Relaxed structures from a DFT study of Co on Mo's site in free-standing monolayer 2H-MoSe2

They can include metastable forms and reference structures, such as a clean host or a free molecule. Learned potentials proposed many of the starting structures, and made any amorphous part.

A slab (CoMo35Se72, charge +1, net moment 2 μB), relaxed in r2SCAN+rVV10:
108
Lattice="19.822 0 0 -9.911 17.1663 0 0 0 19" pbc="T T F"
Se 9.904 1.91 7.849
Se 13.195 1.912 7.84
Se 16.492 1.928 7.819
Se -1.649 4.766 7.837
Se 11.556 4.775 7.847
Se 14.857 4.781 7.845
Se 6.609 7.629 7.848
Se 9.91 7.635 7.848
Se 13.21 7.636 7.848
Se 1.652 10.48 7.85
Se 4.958 10.487 7.846
Se 8.266 10.498 7.843
Se 11.565 10.497 7.848
Se 3.297 13.345 7.842
Se 6.601 13.356 7.827
Se 9.92 13.374 7.84
Se 1.641 16.211 7.844
Se 4.916 16.206 7.811
Se 8.208 16.225 7.807
Se 3.307 1.896 7.871
Se 6.61 1.908 7.857
Se 1.644 4.741 7.855
Se 4.956 4.76 7.859
Se 8.257 4.771 7.852
Se -3.305 7.625 7.851
Se 0.002 7.615 7.857
Se 3.304 7.614 7.855
Se -4.953 10.488 7.854
Se -1.65 10.481 7.853
Se -6.583 13.348 7.854
Se -3.294 13.345 7.856
Se 0 13.345 7.851
Se -8.26 16.229 7.931
Se -4.934 16.205 7.857
Se -1.648 16.211 7.855
Se -0.015 1.787 7.957
Mo 6.618 0.002 9.518
Mo 9.912 0.002 9.509
Mo 13.204 0.001 9.499
Mo 16.456 0.021 9.457
Mo 1.661 2.855 9.529
Mo 4.963 2.856 9.523
Mo 8.259 2.864 9.512
Mo 11.554 2.866 9.504
Mo 14.848 2.867 9.495
Mo 18.117 2.878 9.504
Mo -0.003 5.7 9.513
Mo 3.299 5.705 9.515
Mo 6.608 5.725 9.511
Mo 9.909 5.728 9.507
Mo 13.207 5.729 9.505
Mo 16.519 5.715 9.507
Mo -1.653 8.573 9.511
Mo 1.655 8.574 9.51
Mo 4.96 8.579 9.507
Mo 8.259 8.591 9.505
Mo 11.561 8.592 9.507
Mo 14.864 8.58 9.509
Mo -6.608 11.443 9.512
Mo -3.3 11.438 9.513
Mo 0.004 11.436 9.509
Mo 3.306 11.44 9.503
Mo 6.613 11.453 9.497
Mo 9.916 11.461 9.502
Mo -8.229 14.302 9.513
Mo -4.938 14.301 9.52
Mo -1.646 14.301 9.513
Mo 1.652 14.304 9.504
Mo 4.955 14.313 9.488
Mo 8.249 14.315 9.479
Mo -6.56 17.15 9.54
Co -9.665 17.164 9.582
Se 8.337 16.287 11.022
Se -0.014 1.821 11.103
Se 6.61 13.37 11.147
Se 3.316 1.908 11.192
Se 6.62 1.909 11.178
Se 9.912 1.911 11.168
Se 13.203 1.91 11.159
Se 16.49 1.9 11.151
Se -1.657 4.761 11.181
Se 1.645 4.758 11.183
Se 4.961 4.77 11.174
Se 8.261 4.774 11.168
Se 11.558 4.773 11.164
Se 14.856 4.77 11.161
Se -3.307 7.622 11.167
Se 0.001 7.618 11.166
Se 3.307 7.622 11.167
Se 6.611 7.635 11.167
Se 9.909 7.637 11.164
Se 13.209 7.632 11.166
Se -4.954 10.484 11.169
Se -1.647 10.481 11.169
Se 1.658 10.485 11.166
Se 4.963 10.495 11.159
Se 8.262 10.503 11.159
Se 11.557 10.497 11.167
Se -6.589 13.342 11.179
Se -3.288 13.34 11.175
Se 0.009 13.345 11.167
Se 3.31 13.352 11.155
Se 9.901 13.379 11.157
Se -8.212 16.21 11.167
Se -4.912 16.198 11.193
Se -1.638 16.21 11.172
Se 1.653 16.212 11.164
Se 4.953 16.214 11.155

A slab (CoMo35Se72, charge +1, net moment 2 μB), relaxed in r2SCAN+rVV10:
108
Lattice="19.822 0 0 -9.911 17.1663 0 0 0 19" pbc="T T F"
Se 3.277 1.895 7.843
Se 6.598 1.905 7.839
Se 9.903 1.908 7.839
Se 13.203 1.911 7.841
Se 16.501 1.928 7.834
Se -1.661 4.784 7.832
Se 1.642 4.767 7.841
Se 4.948 4.759 7.842
Se 8.251 4.765 7.841
Se 11.554 4.769 7.84
Se 14.855 4.777 7.841
Se -3.306 7.632 7.839
Se 0.001 7.63 7.844
Se 3.305 7.626 7.843
Se 6.605 7.624 7.839
Se 9.906 7.625 7.84
Se 13.21 7.628 7.839
Se -4.95 10.482 7.839
Se -1.645 10.488 7.84
Se 1.659 10.491 7.841
Se 4.964 10.493 7.842
Se 8.261 10.487 7.84
Se 11.564 10.481 7.837
Se -6.582 13.326 7.829
Se -3.29 13.343 7.838
Se 9.918 13.345 7.836
Se 0.009 13.352 7.841
Se 3.314 13.356 7.843
Se 6.617 13.364 7.833
Se -4.939 16.196 7.836
Se -1.648 16.212 7.841
Se 1.655 16.216 7.84
Se 4.96 16.216 7.828
Se -0.028 1.868 7.898
Se -8.248 16.182 7.87
Se 8.339 16.27 7.918
Mo 6.607 -0.001 9.498
Mo 9.912 0.002 9.498
Mo 13.22 0.003 9.498
Mo 16.482 0.037 9.499
Mo 4.941 2.848 9.499
Mo 1.631 2.868 9.502
Mo 8.249 2.857 9.499
Mo 11.552 2.862 9.499
Mo 14.851 2.87 9.5
Mo 18.12 2.899 9.505
Mo -0.007 5.719 9.501
Mo 3.299 5.715 9.5
Mo 6.6 5.717 9.499
Mo 9.903 5.719 9.499
Mo 13.205 5.725 9.499
Mo 16.511 5.73 9.5
Mo -1.652 8.583 9.499
Mo 1.655 8.583 9.499
Mo 4.96 8.581 9.499
Mo 8.255 8.58 9.498
Mo 11.559 8.58 9.498
Mo 14.864 8.58 9.498
Mo -3.299 11.44 9.498
Mo 0.007 11.444 9.498
Mo 3.312 11.446 9.498
Mo 9.917 11.439 9.497
Mo 13.217 11.432 9.497
Mo 6.619 11.455 9.498
Mo -8.222 14.271 9.495
Mo -4.944 14.291 9.497
Mo -1.646 14.304 9.498
Mo 1.659 14.31 9.498
Mo 4.972 14.317 9.498
Mo 8.265 14.301 9.496
Co -9.786 16.949 9.49
Mo -6.591 17.137 9.498
Se -0.03 1.883 11.12
Se -8.253 16.186 11.118
Se 8.343 16.272 11.073
Se 3.278 1.893 11.156
Se 6.599 1.904 11.158
Se 9.903 1.908 11.158
Se 13.202 1.91 11.157
Se 16.498 1.926 11.168
Se -1.662 4.788 11.172
Se 1.642 4.768 11.161
Se 4.949 4.758 11.158
Se 8.252 4.765 11.157
Se 11.554 4.769 11.158
Se 14.855 4.778 11.158
Se -3.306 7.634 11.159
Se 0.001 7.632 11.156
Se 3.305 7.627 11.156
Se 6.605 7.625 11.158
Se 9.906 7.626 11.156
Se 13.21 7.629 11.158
Se -4.951 10.483 11.156
Se -1.646 10.489 11.157
Se 1.659 10.492 11.157
Se 4.965 10.494 11.154
Se 8.262 10.488 11.156
Se 11.563 10.482 11.158
Se -6.584 13.328 11.165
Se -3.291 13.344 11.157
Se 9.918 13.347 11.156
Se 0.009 13.352 11.156
Se 3.314 13.356 11.153
Se 6.619 13.366 11.161
Se -4.94 16.195 11.16
Se -1.648 16.212 11.156
Se 1.655 16.216 11.156
Se 4.96 16.215 11.168

A slab (CoMo35Se72, charge +1, net moment 4 μB), relaxed in r2SCAN+rVV10:
108
Lattice="19.822 0 0 -9.911 17.1663 0 0 0 19" pbc="T T F"
Se 3.315 1.915 7.84
Se 6.617 1.909 7.841
Se 9.911 1.908 7.838
Se 13.205 1.909 7.842
Se 16.507 1.914 7.839
Se -1.652 4.77 7.828
Se 1.652 4.77 7.828
Se 4.961 4.774 7.841
Se 8.26 4.771 7.842
Se 11.562 4.771 7.842
Se 14.861 4.773 7.841
Se -3.304 7.628 7.842
Se 0 7.623 7.846
Se 3.304 7.628 7.842
Se 6.61 7.632 7.84
Se 9.911 7.63 7.841
Se 13.212 7.632 7.84
Se -4.955 10.487 7.842
Se -1.652 10.487 7.841
Se 1.651 10.487 7.841
Se 4.954 10.486 7.842
Se 8.259 10.492 7.842
Se 11.562 10.492 7.842
Se -6.594 13.346 7.832
Se -3.298 13.348 7.844
Se 0 13.347 7.839
Se 3.298 13.348 7.844
Se 6.593 13.345 7.832
Se 9.911 13.361 7.848
Se -4.934 16.202 7.823
Se -1.648 16.212 7.842
Se 1.647 16.212 7.842
Se 4.933 16.201 7.823
Se 0 1.839 7.905
Se -8.268 16.228 7.894
Se 8.267 16.227 7.895
Mo 3.376 0.013 9.5
Mo 9.911 0.003 9.5
Mo 16.445 0.013 9.5
Mo 1.682 2.89 9.499
Mo 4.967 2.866 9.5
Mo 8.266 2.861 9.5
Mo 11.557 2.861 9.5
Mo 14.855 2.866 9.5
Mo 18.14 2.889 9.499
Mo -3.302 5.721 9.5
Mo 0 5.705 9.5
Mo 3.302 5.721 9.5
Mo 6.609 5.728 9.5
Mo 9.911 5.724 9.5
Mo 13.213 5.728 9.5
Mo -1.653 8.582 9.5
Mo 1.653 8.582 9.5
Mo 4.958 8.58 9.5
Mo 8.26 8.585 9.5
Mo 11.562 8.586 9.5
Mo 14.864 8.58 9.5
Mo -6.605 11.446 9.5
Mo -3.304 11.44 9.5
Mo 0 11.441 9.5
Mo 3.303 11.44 9.5
Mo 6.605 11.445 9.5
Mo 9.911 11.446 9.5
Mo -8.222 14.295 9.501
Mo -4.955 14.306 9.5
Mo -1.646 14.304 9.5
Mo 1.646 14.304 9.5
Mo 4.954 14.306 9.5
Mo 8.221 14.294 9.501
Co 9.912 16.834 9.501
Mo -3.302 17.164 9.5
Mo 3.301 17.164 9.5
Se 0 1.836 11.09
Se -8.267 16.227 11.107
Se 8.266 16.226 11.107
Se 3.314 1.915 11.16
Se 6.617 1.909 11.158
Se 9.911 1.908 11.162
Se 13.205 1.909 11.158
Se 16.508 1.915 11.16
Se -1.652 4.769 11.17
Se 1.651 4.77 11.171
Se 4.96 4.774 11.159
Se 8.26 4.771 11.158
Se 11.562 4.771 11.158
Se 14.862 4.773 11.158
Se -3.304 7.627 11.158
Se 0 7.622 11.153
Se 3.303 7.628 11.158
Se 6.61 7.632 11.16
Se 9.911 7.63 11.159
Se 13.212 7.632 11.16
Se -4.955 10.486 11.159
Se -1.652 10.487 11.159
Se 1.651 10.487 11.159
Se 4.954 10.486 11.159
Se 8.259 10.491 11.159
Se 11.563 10.492 11.159
Se -6.593 13.346 11.169
Se -3.298 13.348 11.156
Se 0 13.347 11.161
Se 3.298 13.348 11.156
Se 6.593 13.345 11.169
Se 9.911 13.361 11.153
Se -4.934 16.202 11.177
Se -1.648 16.212 11.158
Se 1.647 16.212 11.158
Se 4.933 16.202 11.177

A slab (CoMo35Se72, charge +2, net moment 1 μB), relaxed in HSE06:
108
Lattice="19.6876 0 0 -9.8438 17.05 0 0 0 19" pbc="T T F"
Se 3.28 1.89 7.842
Se 6.566 1.896 7.844
Se 9.836 1.898 7.845
Se 13.102 1.901 7.847
Se 16.364 1.919 7.839
Se -1.648 4.749 7.824
Se 1.629 4.727 7.836
Se 4.922 4.731 7.849
Se 8.199 4.739 7.847
Se 11.473 4.743 7.846
Se 14.748 4.753 7.847
Se -3.285 7.577 7.847
Se 6.563 7.577 7.844
Se 9.839 7.58 7.847
Se 13.118 7.582 7.845
Se -4.917 10.412 7.848
Se -1.633 10.413 7.848
Se 1.648 10.415 7.847
Se 8.207 10.422 7.849
Se 11.485 10.416 7.844
Se -6.532 13.239 7.838
Se -3.264 13.251 7.846
Se 0.009 13.258 7.848
Se 6.564 13.275 7.836
Se 9.847 13.265 7.843
Se -4.888 16.087 7.838
Se -1.631 16.102 7.848
Se 1.639 16.106 7.847
Se 4.907 16.102 7.824
Se 0.002 7.569 7.854
Se 3.285 7.569 7.85
Se 4.931 10.421 7.85
Se 3.289 13.263 7.853
Se -8.172 16.085 7.894
Se -0.031 1.793 7.96
Se 8.276 16.181 7.961
Mo 6.57 0.003 9.499
Mo 9.845 0.005 9.5
Mo 13.124 0.003 9.5
Mo 16.323 0.038 9.5
Mo 4.923 2.831 9.499
Mo 8.198 2.843 9.5
Mo 11.469 2.848 9.5
Mo 1.654 2.855 9.5
Mo 14.736 2.859 9.5
Mo 17.973 2.895 9.5
Mo -0.006 5.659 9.5
Mo 3.272 5.665 9.5
Mo 6.559 5.685 9.5
Mo 9.837 5.688 9.5
Mo 13.112 5.694 9.5
Mo 16.403 5.683 9.5
Mo -1.642 8.518 9.5
Mo 1.646 8.519 9.5
Mo 4.929 8.521 9.5
Mo 8.2 8.527 9.5
Mo 11.481 8.529 9.5
Mo 14.762 8.521 9.5
Mo -3.275 11.36 9.5
Mo 0.008 11.362 9.5
Mo 3.289 11.364 9.5
Mo 6.573 11.384 9.5
Mo 9.853 11.371 9.5
Mo 13.126 11.359 9.499
Mo -8.162 14.182 9.499
Mo -4.904 14.198 9.499
Mo -1.632 14.206 9.5
Mo 1.645 14.213 9.5
Mo 4.939 14.225 9.5
Mo 8.198 14.189 9.5
Co -9.678 16.956 9.499
Mo -6.519 17.028 9.499
Se -0.031 1.792 11.04
Se 8.277 16.181 11.039
Se 4.922 4.731 11.15
Se 0.002 7.57 11.146
Se 3.285 7.569 11.149
Se 4.931 10.421 11.149
Se 8.207 10.422 11.15
Se 3.289 13.263 11.146
Se -8.172 16.085 11.105
Se 3.28 1.889 11.156
Se 6.566 1.895 11.155
Se 9.836 1.898 11.155
Se 13.101 1.902 11.153
Se 16.364 1.919 11.161
Se -1.648 4.749 11.176
Se 1.63 4.727 11.163
Se 8.199 4.739 11.152
Se 11.473 4.743 11.153
Se 14.748 4.753 11.153
Se -3.285 7.577 11.153
Se 6.563 7.577 11.155
Se 9.839 7.58 11.152
Se 13.118 7.583 11.155
Se -4.917 10.412 11.152
Se -1.633 10.413 11.152
Se 1.648 10.415 11.152
Se 11.485 10.416 11.155
Se -6.532 13.24 11.161
Se -3.264 13.251 11.154
Se 0.009 13.258 11.152
Se 6.564 13.275 11.163
Se 9.847 13.265 11.156
Se -4.888 16.087 11.161
Se -1.632 16.102 11.151
Se 1.639 16.106 11.153
Se 4.907 16.102 11.176

A slab (CoMo35Se72, charge +1, net moment 2 μB), relaxed in HSE06:
108
Lattice="19.6876 0 0 -9.8438 17.05 0 0 0 19" pbc="T T F"
Se 3.301 1.915 7.847
Se 6.575 1.897 7.85
Se 9.85 1.895 7.847
Se 13.129 1.892 7.849
Se 16.415 1.89 7.848
Se 4.933 4.748 7.848
Se 8.211 4.736 7.849
Se 11.49 4.733 7.848
Se 14.77 4.734 7.849
Se -1.634 4.753 7.838
Se 1.647 4.777 7.826
Se -3.283 7.58 7.849
Se 3.285 7.587 7.847
Se 6.566 7.576 7.846
Se 9.848 7.572 7.849
Se 13.128 7.572 7.847
Se -4.926 10.419 7.849
Se -1.646 10.424 7.848
Se 1.636 10.423 7.848
Se 4.916 10.412 7.847
Se 8.198 10.404 7.848
Se 11.489 10.408 7.85
Se 6.531 13.235 7.826
Se 9.836 13.234 7.847
Se -6.558 13.262 7.826
Se -0.006 13.263 7.848
Se -4.921 16.099 7.826
Se -1.642 16.106 7.849
Se 1.638 16.103 7.849
Se 4.911 16.088 7.838
Se 0.028 1.882 7.927
Se -0.001 7.589 7.85
Se -3.289 13.266 7.855
Se 3.271 13.257 7.85
Se 8.228 16.085 7.927
Se -8.313 16.166 7.984
Mo 3.351 0.024 9.5
Mo 9.844 0.004 9.5
Co 19.546 0.082 9.5
Mo 8.213 2.841 9.5
Mo 11.49 2.839 9.5
Mo 14.772 2.838 9.5
Mo -1.648 2.881 9.5
Mo 1.695 2.924 9.5
Mo 4.94 2.855 9.5
Mo -3.276 5.684 9.5
Mo 0.006 5.691 9.5
Mo 3.285 5.696 9.5
Mo 6.57 5.687 9.5
Mo 9.85 5.68 9.5
Mo 13.131 5.68 9.5
Mo -1.645 8.531 9.5
Mo 1.642 8.531 9.5
Mo 4.925 8.523 9.5
Mo 8.204 8.517 9.5
Mo 11.49 8.517 9.5
Mo 14.763 8.523 9.5
Mo 9.841 11.345 9.5
Mo -6.564 11.374 9.5
Mo -3.287 11.367 9.5
Mo -0.005 11.37 9.5
Mo 3.277 11.363 9.5
Mo 6.554 11.357 9.5
Mo 8.159 14.12 9.5
Mo 11.498 14.136 9.5
Mo -4.942 14.22 9.5
Mo -1.643 14.214 9.5
Mo 1.634 14.209 9.5
Mo 4.919 14.2 9.5
Mo -3.288 17.048 9.5
Mo 3.284 17.046 9.5
Mo 6.525 17.037 9.5
Se -8.312 16.166 11.016
Se 0.028 1.882 11.073
Se -0.002 7.589 11.149
Se -3.289 13.266 11.145
Se 3.271 13.257 11.149
Se 8.228 16.085 11.073
Se 3.301 1.915 11.153
Se 6.575 1.897 11.15
Se 9.85 1.895 11.153
Se 13.129 1.892 11.15
Se 16.415 1.89 11.151
Se 4.933 4.748 11.152
Se 8.211 4.736 11.151
Se 11.49 4.733 11.151
Se 14.77 4.734 11.15
Se -1.634 4.754 11.161
Se 1.647 4.777 11.174
Se -3.283 7.58 11.151
Se 3.285 7.587 11.152
Se 6.566 7.576 11.154
Se 9.848 7.572 11.151
Se 13.128 7.572 11.153
Se -4.926 10.419 11.15
Se -1.645 10.424 11.152
Se 1.636 10.423 11.152
Se 4.916 10.412 11.152
Se 8.198 10.404 11.152
Se 11.489 10.408 11.15
Se 6.531 13.235 11.174
Se 9.836 13.234 11.153
Se -6.558 13.262 11.174
Se -0.006 13.263 11.152
Se -4.92 16.099 11.174
Se -1.642 16.106 11.15
Se 1.638 16.103 11.151
Se 4.91 16.088 11.162

A slab (CoMo35Se72, charge +1), relaxed in HSE06:
108
Lattice="19.6876 0 0 -9.8438 17.05 0 0 0 19" pbc="T T F"
Se 3.364 1.942 7.82
Se 9.859 1.897 7.848
Se 13.129 1.891 7.846
Se 16.418 1.875 7.845
Se -1.615 4.695 7.843
Se 1.658 4.721 7.833
Se 8.223 4.747 7.848
Se 11.497 4.74 7.85
Se 3.282 7.574 7.846
Se 6.573 7.589 7.848
Se 9.853 7.587 7.849
Se 13.129 7.58 7.847
Se -1.654 10.412 7.849
Se 1.626 10.407 7.85
Se 4.909 10.409 7.848
Se 8.202 10.424 7.846
Se 3.253 13.245 7.846
Se 6.519 13.233 7.841
Se -6.585 13.304 7.844
Se -0.018 13.255 7.85
Se 9.833 13.282 7.845
Se -4.926 16.125 7.833
Se -1.643 16.105 7.846
Se 1.625 16.097 7.849
Se 4.876 16.079 7.841
Se 6.601 1.903 7.851
Se 14.776 4.723 7.852
Se 4.949 4.764 7.851
Se -3.28 7.56 7.854
Se 0 7.555 7.857
Se -4.937 10.429 7.855
Se 11.478 10.435 7.852
Se -3.301 13.272 7.857
Se 8.145 16.07 7.887
Se 0.062 1.717 7.981
Se -8.324 16.245 7.981
Mo 6.57 0 9.5
Mo 9.841 0.001 9.5
Mo 3.353 0.11 9.501
Mo 1.771 2.847 9.5
Mo 11.499 2.842 9.5
Mo 14.774 2.823 9.5
Mo 18.06 2.813 9.5
Mo 4.97 2.869 9.5
Mo 8.232 2.853 9.5
Mo 0.01 5.643 9.5
Mo -3.262 5.651 9.5
Mo 3.285 5.688 9.5
Mo 6.587 5.702 9.5
Mo 9.859 5.692 9.5
Mo 13.137 5.684 9.5
Mo -1.644 8.513 9.5
Mo 1.641 8.512 9.5
Mo 4.921 8.521 9.5
Mo 8.211 8.538 9.5
Mo 11.491 8.535 9.5
Mo 14.762 8.523 9.5
Mo -6.581 11.4 9.5
Mo -3.293 11.369 9.5
Mo -0.014 11.358 9.5
Mo 3.267 11.356 9.5
Mo 6.552 11.355 9.5
Mo 9.831 11.384 9.5
Mo -4.951 14.238 9.501
Mo -1.651 14.215 9.5
Mo 1.625 14.201 9.5
Mo 4.89 14.19 9.501
Mo 8.147 14.184 9.5
Mo 11.466 14.235 9.5
Co 9.606 16.91 9.501
Mo 3.266 17.047 9.501
Mo 6.513 17.013 9.501
Se 0.061 1.716 11.017
Se -8.323 16.245 11.02
Se 6.601 1.903 11.149
Se 14.776 4.724 11.148
Se 4.948 4.765 11.149
Se -3.28 7.56 11.146
Se -0.001 7.554 11.143
Se -4.937 10.429 11.146
Se 11.478 10.435 11.148
Se -3.301 13.272 11.144
Se 8.146 16.07 11.114
Se 3.364 1.943 11.18
Se 9.859 1.898 11.153
Se 13.129 1.891 11.154
Se 16.418 1.875 11.155
Se -1.615 4.695 11.157
Se 1.657 4.72 11.167
Se 8.223 4.747 11.153
Se 11.497 4.74 11.151
Se 3.282 7.574 11.154
Se 6.573 7.589 11.152
Se 9.853 7.587 11.151
Se 13.129 7.58 11.153
Se -1.654 10.411 11.151
Se 1.626 10.407 11.151
Se 4.909 10.409 11.152
Se 8.202 10.424 11.154
Se 3.253 13.245 11.155
Se 6.52 13.233 11.16
Se -6.585 13.304 11.157
Se -0.018 13.254 11.151
Se 9.833 13.282 11.155
Se -4.926 16.125 11.168
Se -1.643 16.105 11.155
Se 1.625 16.097 11.152
Se 4.876 16.08 11.16

A slab (CoMo35Se72, charge +1, net moment 2 μB), relaxed in HSE06:
108
Lattice="19.6876 0 0 -9.8438 17.05 0 0 0 19" pbc="T T F"
Se 3.302 1.897 7.845
Se 6.577 1.9 7.847
Se 9.843 1.901 7.847
Se 13.108 1.902 7.849
Se 16.375 1.899 7.847
Se -1.642 4.738 7.831
Se 1.636 4.725 7.84
Se 4.929 4.742 7.849
Se 8.206 4.747 7.848
Se 11.479 4.747 7.848
Se 14.755 4.749 7.849
Se -3.283 7.574 7.849
Se 3.283 7.57 7.85
Se 6.568 7.587 7.847
Se 9.843 7.591 7.849
Se 13.12 7.588 7.847
Se -4.915 10.414 7.849
Se -1.635 10.41 7.848
Se 1.641 10.41 7.848
Se 4.922 10.418 7.85
Se 8.209 10.438 7.849
Se 11.482 10.435 7.848
Se -6.524 13.246 7.839
Se -3.262 13.251 7.847
Se 0.004 13.254 7.848
Se 3.272 13.255 7.849
Se 6.541 13.26 7.843
Se -4.875 16.092 7.838
Se -1.627 16.101 7.847
Se 1.63 16.102 7.846
Se 4.879 16.096 7.834
Se -0.014 1.793 7.936
Se 0.001 7.566 7.853
Se 9.844 13.309 7.862
Se -8.138 16.09 7.868
Se 8.161 16.122 7.88
Mo 6.584 0.003 9.5
Mo 9.844 0.005 9.5
Mo 13.104 0.001 9.5
Mo 16.316 0.013 9.501
Mo 1.666 2.849 9.499
Mo 4.936 2.845 9.5
Mo 8.207 2.85 9.5
Mo 11.476 2.852 9.5
Mo 14.745 2.856 9.5
Mo 18.001 2.874 9.5
Mo -0.002 5.662 9.5
Mo 3.278 5.672 9.5
Mo 6.567 5.694 9.5
Mo 9.843 5.696 9.5
Mo 13.118 5.696 9.5
Mo 16.407 5.679 9.5
Mo -1.641 8.516 9.5
Mo 1.644 8.516 9.5
Mo 4.925 8.522 9.5
Mo 8.204 8.541 9.5
Mo 11.483 8.541 9.5
Mo 14.765 8.523 9.5
Mo -6.556 11.367 9.5
Mo -3.272 11.36 9.5
Mo 0.003 11.358 9.5
Mo 3.278 11.361 9.5
Mo 6.562 11.374 9.5
Mo 9.848 11.392 9.5
Mo -8.132 14.213 9.499
Mo -4.897 14.2 9.5
Mo -1.631 14.205 9.5
Mo 1.636 14.207 9.5
Mo 4.908 14.209 9.5
Mo 8.151 14.224 9.5
Co -9.68 17.008 9.499
Mo -6.488 17.047 9.499
Se -0.013 1.792 11.062
Se 0.002 7.566 11.147
Se 3.283 7.57 11.15
Se 9.844 13.309 11.137
Se -8.138 16.09 11.131
Se 8.16 16.122 11.123
Se 3.302 1.896 11.154
Se 6.576 1.9 11.153
Se 9.843 1.902 11.153
Se 13.108 1.902 11.152
Se 16.375 1.899 11.154
Se -1.641 4.738 11.169
Se 1.636 4.724 11.16
Se 4.929 4.742 11.15
Se 8.206 4.747 11.151
Se 11.479 4.748 11.152
Se 14.755 4.749 11.152
Se -3.283 7.574 11.151
Se 6.568 7.587 11.152
Se 9.843 7.591 11.151
Se 13.12 7.588 11.153
Se -4.915 10.414 11.151
Se -1.635 10.41 11.152
Se 1.641 10.41 11.152
Se 4.922 10.417 11.15
Se 8.209 10.437 11.151
Se 11.482 10.435 11.152
Se -6.524 13.246 11.16
Se -3.262 13.251 11.153
Se 0.003 13.254 11.152
Se 3.272 13.255 11.151
Se 6.541 13.26 11.157
Se -4.875 16.092 11.162
Se -1.628 16.101 11.153
Se 1.63 16.102 11.154
Se 4.879 16.096 11.167

A slab (CoMo35Se72, charge +1, net moment 4 μB), relaxed in HSE06:
108
Lattice="19.6876 0 0 -9.8438 17.05 0 0 0 19" pbc="T T F"
Se 6.576 1.897 7.848
Se 9.844 1.897 7.846
Se 13.112 1.897 7.848
Se -1.641 4.743 7.833
Se 1.641 4.743 7.833
Se 4.929 4.745 7.848
Se 8.206 4.741 7.849
Se 11.482 4.741 7.849
Se 14.759 4.745 7.849
Se -3.283 7.576 7.849
Se 3.283 7.576 7.849
Se 6.566 7.581 7.847
Se 9.844 7.582 7.849
Se 13.122 7.581 7.847
Se -4.919 10.414 7.849
Se -1.639 10.414 7.848
Se 1.639 10.414 7.848
Se 4.919 10.414 7.849
Se 8.204 10.422 7.848
Se 11.483 10.422 7.848
Se -6.536 13.248 7.836
Se 6.537 13.248 7.836
Se 0 13.256 7.847
Se -4.885 16.089 7.824
Se -1.632 16.102 7.848
Se 1.632 16.102 7.848
Se 4.885 16.089 7.824
Se 0 1.84 7.907
Se 3.298 1.905 7.854
Se 16.39 1.905 7.854
Se 0 7.572 7.854
Se -3.271 13.255 7.851
Se 3.272 13.255 7.851
Se 9.844 13.276 7.856
Se -8.185 16.105 7.897
Se 8.185 16.104 7.897
Mo 3.379 0.004 9.5
Mo 9.844 0.004 9.5
Mo 16.309 0.004 9.5
Mo 8.21 2.844 9.5
Mo 11.478 2.844 9.5
Mo 1.672 2.886 9.501
Mo 4.941 2.851 9.5
Mo 14.747 2.851 9.5
Mo 18.016 2.885 9.501
Mo -3.28 5.683 9.501
Mo 0 5.667 9.501
Mo 3.28 5.683 9.5
Mo 6.567 5.691 9.5
Mo 9.844 5.688 9.5
Mo 13.121 5.691 9.5
Mo -1.643 8.522 9.5
Mo 1.643 8.522 9.5
Mo 4.925 8.522 9.5
Mo 8.203 8.53 9.5
Mo 11.485 8.53 9.5
Mo 14.763 8.522 9.5
Mo -6.559 11.367 9.5
Mo -3.278 11.36 9.5
Mo 0 11.362 9.5
Mo 3.278 11.36 9.5
Mo 6.559 11.366 9.5
Mo 9.844 11.372 9.5
Mo -8.148 14.188 9.499
Mo -4.914 14.208 9.5
Mo -1.634 14.207 9.5
Mo 1.634 14.207 9.5
Mo 4.914 14.208 9.5
Mo 8.149 14.188 9.499
Co 9.844 16.75 9.498
Mo -3.272 17.047 9.5
Mo 3.272 17.047 9.5
Se 0 1.843 11.097
Se 3.298 1.904 11.147
Se 16.39 1.904 11.147
Se 0 7.572 11.147
Se -3.272 13.255 11.149
Se 3.272 13.255 11.149
Se 9.844 13.277 11.142
Se -8.187 16.105 11.101
Se 8.187 16.106 11.101
Se 6.576 1.897 11.152
Se 9.844 1.897 11.154
Se 13.112 1.897 11.152
Se -1.641 4.744 11.169
Se 1.642 4.744 11.169
Se 4.93 4.745 11.152
Se 8.206 4.741 11.151
Se 11.482 4.741 11.151
Se 14.758 4.745 11.152
Se -3.283 7.577 11.152
Se 3.283 7.576 11.151
Se 6.566 7.581 11.153
Se 9.844 7.582 11.151
Se 13.122 7.581 11.154
Se -4.919 10.414 11.151
Se -1.639 10.414 11.153
Se 1.639 10.414 11.153
Se 4.919 10.414 11.151
Se 8.205 10.422 11.151
Se 11.483 10.422 11.151
Se -6.537 13.248 11.164
Se 6.537 13.248 11.163
Se 0 13.256 11.153
Se -4.885 16.089 11.176
Se -1.632 16.102 11.152
Se 1.632 16.102 11.152
Se 4.885 16.089 11.176
